Relaxed structures from a DFT study of Li on In's site in InP (F-43m)

They can include metastable forms and reference structures, such as a clean host or a free molecule. Learned potentials proposed many of the starting structures, and made any amorphous part.

A periodic cell (In107LiP108, charge -2), relaxed in HSE06:
216
Lattice="0 0 17.7201 0 17.7203 0 -17.7203 0 0" pbc="T T T"
In -11.84 0 0
In -5.881 0 0
In -8.86 2.948 0
In -11.817 5.903 0.003
In 0 5.88 0
In -14.772 8.86 0
In -8.86 8.86 -0.001
In -2.949 8.86 0
In -5.903 11.817 0.003
In -0.001 11.839 0
In -8.861 14.772 0
Li -17.716 17.717 0.004
In -14.812 2.909 0.055
In -2.909 14.812 0.055
P -16.305 1.42 1.416
P -1.419 16.305 1.415
P -10.342 1.476 1.475
P -4.41 1.475 1.475
P -13.289 4.432 1.471
P -7.381 4.427 1.478
P -1.475 4.409 1.476
P -16.245 7.379 1.475
P -10.336 7.385 1.477
P -4.427 7.381 1.478
P -13.293 10.34 1.477
P -7.385 10.336 1.477
P -1.476 10.342 1.475
P -16.247 13.313 1.474
P -10.34 13.293 1.477
P -4.431 13.289 1.471
P -13.313 16.246 1.474
P -7.379 16.245 1.475
In -8.86 0 2.948
In -14.813 0.057 2.907
In -17.666 2.909 2.909
In -5.889 2.939 2.939
In -2.939 5.889 2.939
In 0 8.86 2.948
In -14.783 11.833 2.937
In -11.833 14.783 2.937
In -0.057 14.813 2.907
In -2.909 17.666 2.908
In -11.824 2.953 2.953
In -14.768 5.897 2.953
In -8.859 5.903 2.951
In -11.818 8.862 2.95
In -5.903 8.859 2.951
In -8.862 11.818 2.95
In -2.953 11.824 2.953
In -5.897 14.768 2.953
P -13.29 1.471 4.43
P -7.382 1.478 4.427
P -1.476 1.475 4.409
P -16.25 4.432 4.431
P -10.336 4.43 4.43
P -4.427 4.427 4.427
P -13.291 7.384 4.429
P -7.383 7.383 4.43
P -1.478 7.381 4.428
P -16.243 10.34 4.427
P -10.338 10.338 4.429
P -4.43 10.336 4.43
P -13.294 13.294 4.426
P -7.385 13.291 4.429
P -1.471 13.29 4.43
P -16.246 16.246 4.408
P -10.34 16.243 4.427
P -4.431 16.25 4.431
In -11.818 0.004 5.903
In -0.001 0 5.881
In -2.939 2.939 5.889
In -14.768 2.953 5.896
In -8.859 2.951 5.903
In -17.718 5.903 5.903
In -11.816 5.906 5.905
In -5.902 5.902 5.902
In -14.77 8.862 5.902
In -8.86 8.86 5.904
In -2.951 8.859 5.903
In -11.82 11.82 5.9
In -5.906 11.815 5.905
In -0.004 11.818 5.902
In -14.783 14.783 5.887
In -8.862 14.77 5.902
In -2.953 14.768 5.896
In -5.903 17.718 5.903
P -16.245 1.476 7.378
P -10.336 1.477 7.384
P -4.427 1.478 7.381
P -13.291 4.43 7.384
P -7.382 4.43 7.383
P -1.478 4.427 7.381
P -16.244 7.385 7.384
P -10.337 7.384 7.383
P -4.43 7.382 7.383
P -13.291 10.338 7.382
P -7.384 10.336 7.384
P -1.477 10.336 7.384
P -16.243 13.293 7.38
P -10.338 13.291 7.382
P -4.43 13.291 7.384
P -13.293 16.243 7.38
P -7.385 16.243 7.384
P -1.476 16.245 7.378
In -14.772 0 8.86
In -8.86 0.001 8.86
In -2.948 0 8.86
In 0 2.948 8.86
In -11.817 2.951 8.861
In -5.903 2.951 8.859
In -14.77 5.903 8.861
In -8.86 5.905 8.86
In -2.951 5.903 8.859
In -11.816 8.86 8.86
In -5.905 8.86 8.86
In -0.001 8.86 8.86
In -14.77 11.818 8.858
In -8.86 11.816 8.86
In -2.951 11.817 8.861
In -11.818 14.77 8.858
In -5.903 14.77 8.861
In 0 14.772 8.86
P -13.293 1.478 10.339
P -7.384 1.476 10.336
P -1.475 1.474 10.342
P -16.243 4.427 10.339
P -10.338 4.43 10.338
P -4.429 4.429 10.337
P -13.291 7.383 10.337
P -7.383 7.383 10.337
P -1.476 7.384 10.336
P -16.243 10.336 10.335
P -10.337 10.336 10.336
P -4.43 10.337 10.338
P -13.291 13.291 10.336
P -7.383 13.291 10.337
P -1.478 13.293 10.339
P -16.245 16.245 10.341
P -10.336 16.243 10.335
P -4.427 16.242 10.339
In -5.902 0.003 11.818
In 0 0 11.839
In -14.782 2.939 11.831
In -8.861 2.951 11.817
In -2.952 2.952 11.825
In -11.819 5.902 11.819
In -5.905 5.905 11.816
In -0.003 5.902 11.818
In -14.77 8.859 11.817
In -8.86 8.86 11.815
In -2.951 8.861 11.817
In -17.718 11.817 11.817
In -11.815 11.815 11.815
In -5.902 11.819 11.819
In -14.768 14.768 11.823
In -8.859 14.77 11.817
In -2.939 14.782 11.831
In -11.817 17.718 11.816
P -16.245 1.475 13.311
P -10.339 1.477 13.293
P -4.429 1.469 13.291
P -13.293 4.427 13.293
P -7.383 4.429 13.291
P -1.469 4.429 13.291
P -16.243 7.381 13.293
P -10.337 7.382 13.291
P -4.429 7.383 13.291
P -13.291 10.336 13.29
P -7.382 10.337 13.29
P -1.478 10.339 13.293
P -16.25 13.289 13.288
P -10.336 13.291 13.29
P -4.427 13.293 13.293
P -13.289 16.25 13.288
P -7.381 16.242 13.293
P -1.475 16.245 13.311
In -8.86 0 14.772
In -2.906 0.054 14.814
In -11.832 2.939 14.781
In -0.054 2.906 14.814
In -5.895 2.952 14.768
In -14.781 5.889 14.781
In -8.861 5.903 14.769
In -2.952 5.895 14.768
In -11.817 8.859 14.769
In -5.903 8.861 14.769
In 0 8.86 14.772
In -14.768 11.824 14.767
In -8.859 11.817 14.769
In -2.939 11.831 14.781
In -17.666 14.811 14.811
In -11.824 14.768 14.767
In -5.889 14.781 14.781
In -14.811 17.665 14.811
P -13.311 1.475 16.245
P -7.378 1.474 16.245
P -16.245 4.41 16.245
P -10.339 4.427 16.242
P -13.293 7.381 16.242
P -7.384 7.384 16.244
P -1.475 7.378 16.245
P -16.245 10.342 16.245
P -10.336 10.336 16.243
P -4.428 10.339 16.242
P -13.291 13.29 16.249
P -7.381 13.293 16.242
P -1.476 13.311 16.245
P -10.342 16.245 16.245
P -4.41 16.245 16.245
P -1.414 1.414 16.307
P -4.43 4.43 16.25
P -16.305 16.305 16.3
In -2.907 2.907 17.665
In -5.903 5.903 17.717
In -11.818 11.818 17.716
In -14.814 14.814 17.663

A periodic cell (In107LiP108, charge -1, net moment 1 μB), relaxed in HSE06:
216
Lattice="0 0 17.7201 0 17.7203 0 -17.7203 0 0" pbc="T T T"
In -0.004 0 0.004
In -11.773 0.058 0.023
In -2.979 2.936 0.018
In -14.76 2.955 -0.001
In -5.925 5.883 0.017
In -0.007 5.9 0.003
In -14.769 8.858 -0.001
In -8.86 8.857 0.004
In -2.959 8.854 0.003
In -5.905 11.819 -0.002
In -0.002 11.813 -0.001
In -8.805 14.803 0.019
In -2.962 14.766 -0.002
In -8.917 2.899 0.055
In -5.965 17.665 0.056
P -16.241 1.477 1.477
P -4.461 1.467 1.487
P -13.296 4.436 1.479
P -7.393 4.402 1.486
P -1.485 4.423 1.477
P -16.248 7.383 1.476
P -10.336 7.377 1.477
P -4.436 7.376 1.477
P -13.289 10.335 1.473
P -7.384 10.339 1.476
P -1.477 10.333 1.476
P -16.245 13.293 1.473
P -10.323 13.289 1.453
P -4.424 13.284 1.479
P -1.483 16.245 1.478
P -13.29 16.259 1.454
P -7.459 16.272 1.549
P -10.3 1.403 1.55
Li -8.811 0.049 2.904
In -11.773 2.931 2.896
In -14.766 11.814 2.944
In -11.815 14.764 2.899
In -5.931 14.804 2.898
In -14.757 0 2.953
In -2.976 -0.002 2.955
In -5.965 2.898 3.009
In -0.004 2.949 2.953
In -14.767 5.907 2.951
In -8.861 5.886 2.955
In -2.964 5.897 2.957
In -11.811 8.855 2.95
In -5.911 8.857 2.953
In -0.001 8.859 2.951
In -8.861 11.823 2.954
In -2.953 11.814 2.951
In -0.005 14.77 2.95
P -7.459 1.405 4.401
P -13.29 1.5 4.415
P -1.483 1.476 4.429
P -16.248 4.433 4.428
P -10.338 4.416 4.431
P -4.441 4.42 4.426
P -13.289 7.382 4.431
P -7.384 7.378 4.429
P -1.479 7.382 4.429
P -16.242 10.339 4.429
P -10.334 10.335 4.427
P -4.428 10.333 4.429
P -13.284 13.296 4.423
P -7.363 13.29 4.417
P -1.479 13.292 4.431
P -16.246 16.247 4.426
P -4.447 16.243 4.43
P -10.413 16.165 4.508
In -0.005 0.003 5.904
In -11.815 0.054 5.909
In -5.931 0.055 5.87
In -8.805 2.934 5.871
In -14.765 2.957 5.9
In -2.962 2.955 5.907
In -11.803 5.895 5.896
In -5.905 5.9 5.908
In -0.001 5.907 5.906
In -14.763 8.861 5.903
In -8.857 8.856 5.905
In -2.953 8.86 5.906
In -11.806 11.817 5.899
In -5.904 11.815 5.901
In 0 11.819 5.903
In -14.763 14.776 5.897
In -8.814 14.76 5.913
In -2.967 14.779 5.895
P -16.245 1.48 7.381
P -10.323 1.5 7.385
P -4.424 1.475 7.39
P -13.29 4.433 7.383
P -7.385 4.438 7.391
P -1.477 4.432 7.384
P -16.242 7.386 7.382
P -10.338 7.382 7.382
P -4.428 7.384 7.384
P -13.287 10.342 7.38
P -7.38 10.336 7.382
P -1.473 10.34 7.382
P -16.237 13.295 7.379
P -10.332 13.291 7.383
P -4.428 13.291 7.383
P -1.479 16.243 7.381
P -13.284 16.25 7.378
P -7.363 16.257 7.383
In -14.766 0.009 8.86
In -8.861 0 8.851
In -2.954 0.003 8.86
In -11.809 2.958 8.86
In -5.905 2.955 8.854
In -0.002 2.955 8.861
In -14.765 5.907 8.858
In -8.858 5.908 8.861
In -2.955 5.905 8.862
In -11.811 8.861 8.856
In -5.906 8.859 8.861
In 0 8.861 8.859
In -14.764 11.817 8.857
In -8.853 11.812 8.862
In -2.954 11.816 8.858
In -11.806 14.775 8.857
In -5.904 14.773 8.858
In 0 14.771 8.854
P -13.289 1.48 10.339
P -7.384 1.477 10.334
P -1.477 1.478 10.341
P -16.244 4.432 10.337
P -10.336 4.433 10.342
P -4.43 4.43 10.341
P -13.29 7.386 10.335
P -7.382 7.384 10.341
P -1.476 7.384 10.337
P -16.242 10.339 10.334
P -10.336 10.337 10.337
P -4.428 10.337 10.337
P -13.287 13.294 10.331
P -7.38 13.292 10.338
P -1.473 13.292 10.334
P -16.242 16.245 10.334
P -10.334 16.247 10.339
P -4.428 16.245 10.34
In -11.811 0.003 11.819
In -5.911 0 11.816
In -0.001 0.002 11.815
In -8.86 2.95 11.817
In -14.769 2.955 11.816
In -2.959 2.951 11.82
In -11.814 5.908 11.816
In -5.91 5.901 11.82
In -0.003 5.905 11.816
In -14.766 8.861 11.813
In -8.859 8.858 11.815
In -2.955 8.858 11.815
In -11.811 11.818 11.813
In -5.906 11.813 11.815
In 0 11.815 11.812
In -14.763 14.771 11.813
In -8.857 14.769 11.818
In -2.953 14.768 11.814
P -16.248 1.478 13.291
P -10.336 1.476 13.296
P -4.436 1.476 13.298
P -13.291 4.432 13.29
P -7.383 4.424 13.298
P -1.48 4.429 13.293
P -16.245 7.384 13.29
P -10.335 7.382 13.292
P -4.431 7.381 13.293
P -13.29 10.338 13.287
P -7.382 10.333 13.29
P -1.476 10.336 13.289
P -16.242 13.291 13.287
P -10.338 13.291 13.291
P -4.428 13.289 13.289
P -13.289 16.243 13.292
P -7.384 16.245 13.295
P -1.479 16.245 13.292
In -14.767 0.003 14.767
In -8.861 -0.002 14.788
In -5.925 2.936 14.791
In -11.814 2.956 14.775
In -0.007 2.951 14.773
In -14.769 5.905 14.769
In -8.865 5.897 14.776
In -2.961 5.899 14.774
In -11.814 8.858 14.766
In -5.91 8.854 14.772
In -0.003 8.858 14.768
In -14.765 11.815 14.767
In -8.858 11.812 14.765
In -2.955 11.812 14.768
In -11.803 14.778 14.779
In -5.905 14.766 14.773
In -0.001 14.768 14.766
In -2.964 17.717 14.777
P -13.296 1.475 16.237
P -16.248 4.429 16.244
P -13.291 7.384 16.242
P -7.383 7.376 16.249
P -1.48 7.38 16.244
P -16.244 10.337 16.242
P -10.336 10.332 16.24
P -4.43 10.333 16.244
P -13.29 13.291 16.241
P -7.385 13.283 16.235
P -1.477 13.29 16.242
P -16.248 16.245 16.241
P -7.393 1.468 16.272
P -1.485 1.476 16.25
P -10.332 4.422 16.252
P -4.437 4.423 16.25
P -10.338 16.243 16.258
P -4.441 16.248 16.253
In -11.814 5.899 17.718
In -11.809 11.814 17.716
In -14.765 14.773 17.717

A periodic cell (In107LiP108), relaxed in HSE06:
216
Lattice="0 0 17.7201 0 17.7203 0 -17.7203 0 0" pbc="T T T"
In -11.836 0.006 0.005
In -5.906 0.015 0.008
In -8.866 2.952 -0.001
In -17.715 5.884 0.006
In -11.825 5.895 0.004
In -5.906 5.895 0
In -2.926 8.843 0.039
In -14.769 8.855 -0.001
In -17.706 11.815 0.008
In -11.825 11.814 -0.001
In -8.878 14.794 0.037
In -14.823 2.898 0.058
P -16.326 1.398 1.427
P -10.339 1.477 1.477
P -4.418 1.471 1.475
P -13.3 4.421 1.471
P -7.383 4.425 1.478
P -1.476 4.41 1.474
P -16.244 7.382 1.478
P -10.34 7.38 1.483
P -4.422 7.37 1.479
P -13.295 10.337 1.478
P -7.378 10.341 1.501
P -1.472 10.36 1.495
P -16.249 13.302 1.475
P -10.35 13.298 1.478
P -13.312 16.245 1.473
P -7.36 16.247 1.494
P -3.778 13.94 1.824
P -2.171 15.549 1.85
In -14.809 0.048 2.904
In -17.674 2.913 2.906
In -2.932 5.884 2.949
In -11.838 14.789 2.948
In -8.862 0.012 2.96
In -5.901 2.945 2.951
In -11.826 2.953 2.953
In -14.768 5.895 2.953
In -8.853 5.905 2.954
In -17.708 8.859 2.961
In -11.815 8.867 2.954
In -5.861 8.854 2.96
In -14.775 11.819 2.951
In -8.867 11.859 2.959
In -0.032 14.64 3.047
In -3.081 17.687 3.046
In -2.82 11.866 3.061
In -5.853 14.899 3.059
P -1.479 1.443 4.388
P -13.296 1.466 4.424
P -7.393 1.493 4.443
P -16.254 4.425 4.424
P -10.342 4.438 4.425
P -4.428 4.425 4.426
P -13.283 7.379 4.425
P -7.372 7.398 4.419
P -1.475 7.385 4.426
P -16.227 10.327 4.444
P -10.323 10.348 4.419
P -4.411 10.382 4.408
P -13.295 13.293 4.425
P -7.338 13.309 4.407
P -16.277 16.243 4.389
P -10.336 16.245 4.424
P -1.406 13.232 4.644
P -4.488 16.314 4.644
In -11.818 0.007 5.899
In -2.945 2.93 5.882
In -14.767 2.954 5.892
In -8.875 2.969 5.909
In -17.714 5.902 5.9
In -11.814 5.906 5.908
In -5.902 5.906 5.898
In -14.751 8.845 5.91
In -8.856 8.864 5.901
In -2.942 8.873 5.893
In -11.814 11.818 5.897
In -5.897 11.824 5.914
In -14.79 14.776 5.882
In -8.847 14.779 5.892
In -0.01 17.711 5.897
In -5.979 0.079 6.03
In -17.642 11.741 6.03
In -2.946 14.774 5.991
P -16.247 1.474 7.367
P -10.349 1.485 7.382
P -4.425 1.522 7.427
P -13.292 4.428 7.38
P -7.388 4.445 7.38
P -1.475 4.417 7.362
P -16.235 7.372 7.382
P -10.333 7.388 7.377
P -4.427 7.394 7.363
P -13.275 10.332 7.379
P -7.379 10.341 7.374
P -1.475 10.295 7.429
P -16.199 13.295 7.426
P -10.325 13.293 7.361
P -4.44 13.281 7.42
P -13.302 16.245 7.362
P -7.425 16.245 7.429
P -1.46 16.26 7.425
In -2.949 5.904 8.831
In -5.906 8.856 8.849
In -8.864 11.814 8.849
In -11.815 14.771 8.83
In -14.768 0.005 8.852
In -8.899 0.015 8.882
In -2.949 0.022 8.882
In -17.715 2.952 8.852
In -11.824 2.956 8.865
In -5.915 2.991 8.881
In -14.764 5.896 8.865
In -8.865 5.912 8.861
In -17.706 8.821 8.882
In -11.809 8.855 8.861
In -14.73 11.806 8.879
In -2.947 11.802 8.877
In -17.698 14.771 8.881
In -5.918 14.773 8.876
P -13.299 1.48 10.34
P -7.402 1.496 10.329
P -1.467 1.494 10.347
P -16.241 4.421 10.34
P -10.341 4.435 10.336
P -4.428 4.463 10.335
P -1.471 7.348 10.336
P -13.286 7.379 10.336
P -7.384 7.389 10.335
P -16.225 10.318 10.329
P -10.331 10.337 10.334
P -4.433 10.321 10.337
P -13.257 13.292 10.332
P -7.399 13.287 10.337
P -1.468 13.286 10.336
P -10.373 16.249 10.337
P -16.226 16.253 10.347
P -4.435 16.252 10.336
In -17.704 0.016 11.824
In -11.836 0.004 11.829
In -5.918 0.02 11.792
In -14.782 2.938 11.835
In -8.873 2.96 11.822
In -2.947 2.987 11.805
In -17.716 5.885 11.829
In -11.82 5.9 11.82
In -5.914 5.913 11.817
In -14.76 8.848 11.822
In -2.949 8.832 11.791
In -8.864 8.857 11.812
In -17.7 11.801 11.791
In -11.809 11.807 11.815
In -5.918 11.802 11.792
In -14.732 14.773 11.803
In -8.888 14.772 11.791
In -2.931 14.789 11.799
P -4.45 1.511 13.244
P -16.208 13.269 13.242
P -4.431 13.289 13.247
P -16.246 1.474 13.323
P -10.349 1.484 13.296
P -13.294 4.426 13.295
P -7.389 4.438 13.293
P -1.467 4.424 13.31
P -16.237 7.372 13.296
P -10.337 7.383 13.291
P -4.417 7.372 13.291
P -13.282 10.331 13.292
P -7.383 10.338 13.296
P -1.457 10.3 13.251
P -10.35 13.304 13.289
P -13.297 16.253 13.309
P -7.42 16.264 13.251
P -1.469 16.251 13.281
In -2.904 0.114 14.711
In -5.909 8.828 14.74
In -8.894 11.811 14.738
In -2.932 11.804 14.67
In -17.607 14.814 14.708
In -5.916 14.79 14.67
In -8.871 0.011 14.769
In -11.84 2.941 14.785
In -0.05 2.901 14.826
In -5.902 2.964 14.763
In -14.779 5.881 14.785
In -8.869 5.904 14.77
In -2.947 5.892 14.782
In -17.71 8.849 14.77
In -11.817 8.851 14.77
In -14.756 11.818 14.762
In -11.828 14.774 14.781
In -14.82 17.669 14.825
P -1.382 13.23 16.096
P -4.491 16.339 16.097
P -7.382 1.481 16.239
P -10.343 4.428 16.245
P -13.293 7.378 16.245
P -7.381 7.385 16.249
P -16.24 10.339 16.239
P -10.335 10.339 16.248
P -4.369 10.317 16.208
P -7.405 13.352 16.206
P -1.451 1.401 16.299
P -13.316 1.472 16.254
P -16.249 4.405 16.255
P -4.433 4.426 16.256
P -1.471 7.385 16.254
P -13.293 13.287 16.254
P -10.336 16.25 16.253
P -16.32 16.266 16.296
In -2.909 14.812 17.252
In -6.15 11.572 17.419
Li -17.635 0.081 17.601
In -2.909 2.917 17.672
In -8.88 8.84 17.717
In -14.803 14.81 17.671

A periodic cell (In107LiP108, charge -1, net moment 1 μB), relaxed in HSE06:
216
Lattice="0 0 17.7201 0 17.7203 0 -17.7203 0 0" pbc="T T T"
In -11.836 -0.001 0.002
In -5.896 0 0
In -8.863 2.95 0
In -11.824 5.897 0.004
In 0 5.886 0.002
In -14.771 8.858 0
In 0 11.823 0.001
In -14.825 2.898 0.056
P -16.319 1.405 1.448
P -10.343 1.476 1.476
P -4.429 1.5 1.461
P -13.3 4.421 1.473
P -7.387 4.433 1.475
P -1.477 4.416 1.478
P -16.244 7.379 1.476
P -10.338 7.382 1.475
P -4.428 7.382 1.478
P -13.287 10.334 1.476
P -7.381 10.34 1.476
P -1.474 10.335 1.474
P -16.223 13.291 1.464
P -10.338 13.293 1.478
P -4.424 13.296 1.47
P -13.307 16.244 1.477
P -7.385 16.248 1.473
P -1.555 16.163 1.558
In -14.791 0.056 2.917
In -17.664 2.934 2.918
In -5.904 2.958 2.947
In -2.942 5.895 2.943
In -14.764 11.816 2.948
In -8.859 11.82 2.95
In -2.945 11.817 2.946
In -11.827 14.779 2.942
In -5.902 14.777 2.944
In -8.865 0.004 2.951
In -2.955 0.056 2.957
In -11.821 2.956 2.954
In -14.764 5.901 2.955
In -8.861 5.908 2.953
In -17.717 8.856 2.952
In -11.812 8.86 2.953
In -5.902 8.861 2.95
In -17.673 14.76 2.961
P -13.284 1.475 4.437
P -7.384 1.481 4.428
P -1.462 1.501 4.432
P -16.244 4.439 4.438
P -10.336 4.432 4.431
P -4.429 4.433 4.43
P -13.287 7.385 4.431
P -7.381 7.387 4.429
P -1.477 7.383 4.429
P -16.24 10.336 4.429
P -10.333 10.34 4.429
P -4.426 10.343 4.427
P -13.288 13.291 4.43
P -7.377 13.296 4.426
P -1.471 13.291 4.43
P -10.338 16.244 4.428
P -16.223 16.257 4.43
P -4.424 16.251 4.425
In -11.813 0.003 5.907
In -5.906 0.01 5.907
In 0 0 5.898
In -14.765 2.956 5.901
In -8.862 2.955 5.908
In -2.948 2.959 5.907
In -17.718 5.909 5.908
In -11.814 5.906 5.909
In -5.905 5.908 5.905
In -14.765 8.859 5.908
In -8.859 8.862 5.906
In -2.95 8.861 5.903
In -17.712 11.812 5.909
In -11.813 11.817 5.905
In -5.904 11.817 5.904
In -14.764 14.773 5.905
In -8.859 14.771 5.901
In -2.945 14.775 5.904
P -16.243 1.477 7.381
P -10.336 1.478 7.387
P -4.428 1.481 7.385
P -13.29 4.43 7.388
P -7.383 4.433 7.384
P -1.475 4.434 7.388
P -16.241 7.384 7.388
P -10.336 7.385 7.384
P -4.429 7.387 7.382
P -13.287 10.338 7.384
P -7.381 10.34 7.381
P -1.476 10.338 7.383
P -16.24 13.292 7.385
P -10.333 13.292 7.381
P -4.426 13.294 7.378
P -13.287 16.245 7.387
P -7.381 16.245 7.381
P -1.474 16.247 7.386
In -14.771 0.001 8.863
In -8.861 0.003 8.862
In -2.951 0.004 8.866
In -11.819 2.951 8.867
In -5.908 2.955 8.863
In 0.001 2.95 8.864
In -14.769 5.902 8.867
In -8.862 5.906 8.863
In -2.953 5.908 8.862
In -11.815 8.859 8.862
In -5.906 8.861 8.86
In 0.002 8.859 8.862
In -14.765 11.813 8.862
In -8.859 11.815 8.859
In -2.95 11.818 8.86
In -17.717 14.769 8.865
In -11.812 14.768 8.861
In -5.902 14.771 8.86
P -13.296 1.477 10.344
P -7.387 1.478 10.338
P -1.475 1.476 10.343
P -16.243 4.425 10.344
P -10.339 4.43 10.34
P -4.431 4.432 10.337
P -13.29 7.381 10.34
P -7.384 7.385 10.337
P -1.474 7.382 10.339
P -16.241 10.333 10.337
P -10.336 10.337 10.336
P -4.429 10.339 10.334
P -13.287 13.29 10.336
P -7.382 13.292 10.334
P -1.477 13.292 10.338
P -16.244 16.245 10.342
P -10.338 16.246 10.339
P -4.428 16.243 10.339
In -5.906 0.003 11.814
In 0 -0.001 11.835
In -14.784 2.937 11.838
In -8.866 2.951 11.82
In -2.953 2.956 11.822
In -11.821 5.9 11.821
In -5.908 5.905 11.816
In -0.003 5.898 11.823
In -14.769 8.855 11.819
In -8.862 8.858 11.815
In -2.953 8.859 11.813
In -17.718 11.813 11.812
In -11.814 11.812 11.815
In -5.905 11.816 11.813
In -14.764 14.767 11.82
In -8.861 14.768 11.813
In -2.942 14.779 11.826
In -11.824 17.717 11.824
P -16.252 1.468 13.319
P -10.345 1.477 13.297
P -4.435 1.475 13.284
P -13.297 4.424 13.297
P -7.387 4.43 13.291
P -1.471 4.422 13.299
P -16.243 7.377 13.296
P -10.339 7.381 13.291
P -4.43 7.384 13.289
P -13.29 10.333 13.291
P -7.383 10.337 13.288
P -1.475 10.333 13.287
P -16.244 13.283 13.282
P -10.336 13.29 13.289
P -4.429 13.291 13.288
P -13.3 16.248 13.3
P -7.387 16.246 13.288
P -1.477 16.243 13.305
In -8.863 0.001 14.771
In -2.912 0.059 14.79
In -11.839 2.936 14.785
In -0.057 2.899 14.821
In -5.899 2.955 14.766
In -14.784 5.883 14.784
In -8.866 5.901 14.77
In -2.953 5.899 14.765
In -11.819 8.855 14.77
In -5.908 8.858 14.766
In 0.001 8.857 14.771
In -14.765 11.82 14.765
In -8.862 11.813 14.766
In -2.948 11.814 14.762
In -17.664 14.803 14.787
In -11.821 14.767 14.765
In -5.904 14.774 14.763
In -14.825 17.665 14.823
P -7.381 1.477 16.244
P -10.345 4.424 16.244
P -4.435 4.437 16.246
P -13.296 7.377 16.244
P -7.387 7.383 16.243
P -1.475 7.378 16.244
P -16.243 10.34 16.243
P -10.336 10.334 16.243
P -4.428 10.336 16.24
P -13.284 13.284 16.245
P -7.384 13.293 16.24
P -1.462 13.289 16.22
P -10.343 16.246 16.244
P -4.429 16.26 16.221
P -1.439 1.403 16.317
P -13.321 1.467 16.254
P -16.252 4.402 16.253
P -16.32 16.274 16.316
Li -17.67 0.05 17.671
In -2.912 2.931 17.662
In -5.906 5.907 17.718
In -8.861 8.859 17.718
In -2.951 8.855 17.717
In -11.813 11.814 17.718
In -5.906 11.814 17.711
In -14.791 14.805 17.664
In -8.865 14.77 17.717
In -2.955 14.764 17.665
